Relaxed structures: I4/mmm MoSi2(110) on Pm-3m ScF3(110)

5 cells of MoSi2(110) on 4 of ScF3(110), with [3-31] along [001]; the film is strained by +3.0% and +1.0% in the plane and −0.5% along its normal. The learned potential PET-MAD placed the film on the substrate, for up to three pairs of terminations. DFT then relaxed up to 6 Å on each side of the interface, with the rest of the substrate held and the rest of the film rigid, and the same atoms of each slab alone.

The interface (84 F, 30 Mo, 28 Sc and 60 Si atoms), relaxed in r2SCAN+rVV10:
202
Lattice="-8.0631 0 0 -4.0316 -11.403 0 0 0 48" pbc="T T F"
F -8.063 -10.686 7.281
F -4.032 -10.686 7.281
F -8.063 -4.984 7.281
F -4.032 -4.984 7.281
Sc -8.058 -11.39 8.969
Sc -4.026 -11.39 8.969
F -10.074 -5.936 8.998
F -6.043 -5.936 8.998
Sc -8.058 -5.689 8.969
Sc -4.026 -5.689 8.969
F -6.043 -0.234 8.998
F -2.011 -0.234 8.998
F -8.064 -7.319 10.2
F -4.032 -7.319 10.2
F -8.064 -1.617 10.2
F -4.032 -1.617 10.2
F -8.062 -10.021 10.374
F -4.03 -10.021 10.374
F -8.062 -4.319 10.374
F -4.03 -4.319 10.374
F -10.076 -8.553 11.785
F -6.045 -8.553 11.785
Sc -8.06 -8.549 11.76
Sc -4.029 -8.549 11.76
F -6.045 -2.851 11.785
F -2.013 -2.851 11.785
Sc -8.06 -2.848 11.76
Sc -4.029 -2.848 11.76
F -8.063 -9.978 13.176
F -4.032 -9.978 13.176
F -8.063 -7.127 13.176
F -4.032 -7.127 13.176
F -8.063 -4.276 13.176
F -4.032 -4.276 13.176
F -8.063 -1.425 13.176
F -4.032 -1.425 13.176
Sc -8.063 -5.702 14.602
F -6.047 -5.702 14.602
Sc -4.032 -5.702 14.602
F -2.016 -5.702 14.602
F -6.047 0 14.602
Sc -4.032 0 14.602
F -2.016 0 14.602
Sc 0 0 14.602
F -8.063 -9.978 16.027
F -4.032 -9.978 16.027
F -8.063 -7.127 16.027
F -4.032 -7.127 16.027
F -8.063 -4.276 16.027
F -4.032 -4.276 16.027
F -8.063 -1.425 16.027
F -4.032 -1.425 16.027
F -10.079 -8.552 17.453
Sc -8.063 -8.552 17.453
F -6.047 -8.552 17.453
Sc -4.032 -8.552 17.453
Sc -8.063 -2.851 17.453
F -6.047 -2.851 17.453
Sc -4.032 -2.851 17.453
F -2.016 -2.851 17.453
F -8.063 -9.978 18.878
F -4.032 -9.978 18.878
F -8.063 -7.127 18.878
F -4.032 -7.127 18.878
F -8.063 -4.276 18.878
F -4.032 -4.276 18.878
F -8.063 -1.425 18.878
F -4.032 -1.425 18.878
Sc -8.063 -5.702 20.303
F -6.047 -5.702 20.303
Sc -4.032 -5.702 20.303
F -2.016 -5.702 20.303
F -6.047 0 20.303
Sc -4.032 0 20.303
F -2.016 0 20.303
Sc 0 0 20.303
F -8.063 -9.978 21.729
F -4.032 -9.978 21.729
F -8.063 -7.127 21.729
F -4.032 -7.127 21.729
F -8.063 -4.276 21.729
F -4.032 -4.276 21.729
F -8.063 -1.425 21.729
F -4.032 -1.425 21.729
Sc -4.031 -8.553 23.127
Sc -8.063 -2.888 23.135
F -2.016 -2.853 23.141
F -6.047 -2.849 23.128
Sc -4.031 -2.808 23.135
F -10.078 -8.581 23.18
Sc -8.063 -8.551 23.218
F -6.046 -8.519 23.186
F -4.052 -10.107 24.421
F -4.002 -6.998 24.42
F -8.085 -4.475 24.363
F -3.995 -1.221 24.363
F -7.993 -9.917 24.718
F -8.136 -7.179 24.716
F -4.077 -4.014 24.73
F -8.028 -1.666 24.72
F -6.086 -5.663 25.863
Sc -4.074 -5.653 25.861
F -2.059 -5.511 25.95
F -6.004 -0.056 25.86
Sc -8.015 -0.04 25.878
Sc -8.101 -5.582 26.014
F -1.965 -0.161 25.969
Sc -3.99 -0.112 26.016
F -8.033 -3.843 26.907
F -4.026 -1.85 26.91
F -4.011 -9.966 27.086
F -4.01 -7.1 27.098
Si -5.375 -4.048 29.05
Si -6.682 -1.594 29.048
Si -9.41 -10.824 29.068
Si -6.657 -10.731 29.064
Mo -8.042 -8.521 29.147
Si -9.431 -6.314 29.062
Si -6.67 -6.223 29.078
Mo -8.053 -3.959 29.1
Si -2.636 -3.934 29.104
Mo -4.002 -1.685 29.1
Si -1.358 -1.712 29.097
Mo -4.004 -10.751 29.151
Si -10.632 -8.513 29.186
Si -5.455 -8.534 29.182
Mo -4.02 -6.29 29.154
Si -11.417 -9.692 31.337
Si -8.694 -9.64 31.3
Si -7.392 -7.402 31.302
Si -4.668 -7.351 31.336
Si -8.706 -5.091 31.291
Mo -6.03 -5.096 31.319
Si -3.344 -5.112 31.312
Si -7.382 -2.839 31.284
Si -4.672 -2.799 31.284
Mo -1.994 -2.819 31.334
Mo -6.024 -0.543 31.316
Si -3.347 -0.549 31.292
Si -0.647 -0.529 31.308
Mo -6.028 -9.675 31.369
Mo -10.056 -7.367 31.368
Si -9.392 -10.816 33.569
Si -6.693 -10.795 33.579
Mo -4.006 -10.807 33.576
Si -10.72 -8.508 33.578
Mo -8.042 -8.521 33.575
Si -5.364 -8.534 33.579
Si -9.392 -6.248 33.58
Si -6.693 -6.226 33.569
Mo -4.014 -6.235 33.577
Mo -8.039 -3.958 33.566
Si -5.363 -3.968 33.568
Si -2.661 -3.946 33.573
Si -6.69 -1.671 33.566
Mo -4.014 -1.681 33.566
Si -1.328 -1.693 33.574
Si -11.409 -9.681 35.816
Mo -6.027 -9.663 35.816
Si -8.707 -9.639 35.817
Mo -10.058 -7.382 35.816
Si -7.377 -7.4 35.816
Si -4.676 -7.358 35.817
Si -8.707 -5.077 35.817
Mo -6.027 -5.101 35.816
Si -3.346 -5.119 35.816
Si -7.377 -2.839 35.816
Si -4.676 -2.797 35.817
Mo -1.995 -2.821 35.816
Si -3.346 -0.558 35.816
Mo -6.027 -0.54 35.816
Si -0.644 -0.516 35.817
Mo -4.009 -10.803 38.026
Mo -8.04 -8.522 38.026
Mo -4.009 -6.241 38.026
Mo -8.04 -3.961 38.026
Mo -4.009 -1.68 38.026
Si -9.394 -10.815 38.066
Si -6.686 -10.786 38.068
Si -10.718 -8.505 38.068
Si -5.362 -8.534 38.066
Si -9.394 -6.254 38.066
Si -6.686 -6.224 38.068
Si -5.362 -3.973 38.066
Si -2.655 -3.944 38.068
Si -6.686 -1.663 38.068
Si -1.331 -1.693 38.066
Mo -6.019 -9.662 40.192
Mo -10.051 -7.381 40.192
Mo -6.019 -5.101 40.192
Mo -1.988 -2.82 40.192
Mo -6.019 -0.539 40.192
Si -11.417 -9.68 40.276
Si -8.687 -9.644 40.278
Si -7.385 -7.4 40.276
Si -4.656 -7.364 40.278
Si -8.687 -5.083 40.278
Si -3.354 -5.119 40.276
Si -7.385 -2.838 40.276
Si -4.656 -2.802 40.278
Si -3.354 -0.558 40.276
Si -0.624 -0.522 40.278

The strained slab of I4/mmm MoSi2(110) alone (30 Mo and 60 Si atoms), relaxed in r2SCAN+rVV10:
90
Lattice="-8.0631 0 0 -4.0316 -11.403 0 0 0 25.6" pbc="T T F"
Si -9.476 -10.755 7.185
Si -6.662 -10.67 7.185
Si -5.444 -8.474 7.185
Si -10.694 -8.39 7.185
Si -9.476 -6.193 7.185
Si -6.662 -6.109 7.185
Si -5.444 -3.913 7.185
Si -2.631 -3.828 7.185
Si -1.413 -1.632 7.185
Si -6.662 -1.548 7.185
Mo -4.037 -10.712 7.266
Mo -8.069 -8.432 7.266
Mo -4.037 -6.151 7.266
Mo -8.069 -3.871 7.266
Mo -4.037 -1.59 7.266
Si -11.445 -9.591 9.403
Si -8.725 -9.553 9.404
Mo -6.053 -9.572 9.447
Mo -10.085 -7.292 9.447
Si -7.414 -7.311 9.403
Si -4.693 -7.272 9.404
Si -8.725 -4.991 9.404
Mo -6.054 -5.011 9.447
Si -3.382 -5.03 9.403
Si -7.414 -2.749 9.403
Si -4.693 -2.711 9.404
Mo -2.022 -2.73 9.447
Si -3.382 -0.469 9.403
Mo -6.053 -0.45 9.447
Si -0.661 -0.43 9.404
Si -9.419 -10.722 11.673
Si -6.718 -10.702 11.672
Mo -4.037 -10.712 11.674
Si -10.75 -8.421 11.672
Mo -8.069 -8.431 11.674
Si -5.388 -8.441 11.673
Si -9.419 -6.16 11.673
Mo -4.037 -6.151 11.674
Si -6.718 -6.141 11.672
Mo -8.069 -3.87 11.674
Si -5.388 -3.88 11.673
Si -2.687 -3.86 11.672
Si -6.718 -1.579 11.672
Mo -4.037 -1.589 11.674
Si -1.356 -1.599 11.673
Si -11.435 -9.59 13.915
Mo -6.053 -9.573 13.915
Si -8.734 -9.549 13.916
Mo -10.085 -7.292 13.915
Si -7.404 -7.31 13.915
Si -4.702 -7.268 13.916
Si -8.734 -4.987 13.916
Mo -6.053 -5.011 13.915
Si -3.372 -5.029 13.915
Si -7.404 -2.749 13.915
Si -4.702 -2.707 13.916
Mo -2.022 -2.731 13.915
Mo -6.054 -0.45 13.915
Si -3.372 -0.468 13.915
Si -0.671 -0.426 13.916
Mo -4.035 -10.712 16.125
Mo -8.067 -8.432 16.125
Mo -4.035 -6.151 16.125
Mo -8.067 -3.871 16.125
Mo -4.035 -1.59 16.125
Si -9.421 -10.725 16.165
Si -6.713 -10.695 16.167
Si -10.744 -8.415 16.167
Si -5.389 -8.444 16.165
Si -9.421 -6.164 16.165
Si -6.713 -6.134 16.167
Si -5.389 -3.883 16.165
Si -2.681 -3.854 16.167
Si -6.713 -1.573 16.167
Si -1.357 -1.603 16.165
Mo -6.046 -9.572 18.291
Mo -10.077 -7.291 18.291
Mo -6.046 -5.01 18.291
Mo -2.014 -2.73 18.291
Mo -6.046 -0.449 18.291
Si -11.443 -9.59 18.375
Si -8.714 -9.554 18.377
Si -7.412 -7.31 18.375
Si -4.682 -7.273 18.377
Si -8.714 -4.993 18.377
Si -3.38 -5.029 18.375
Si -7.412 -2.748 18.375
Si -4.682 -2.712 18.377
Si -3.38 -0.468 18.375
Si -0.651 -0.432 18.377
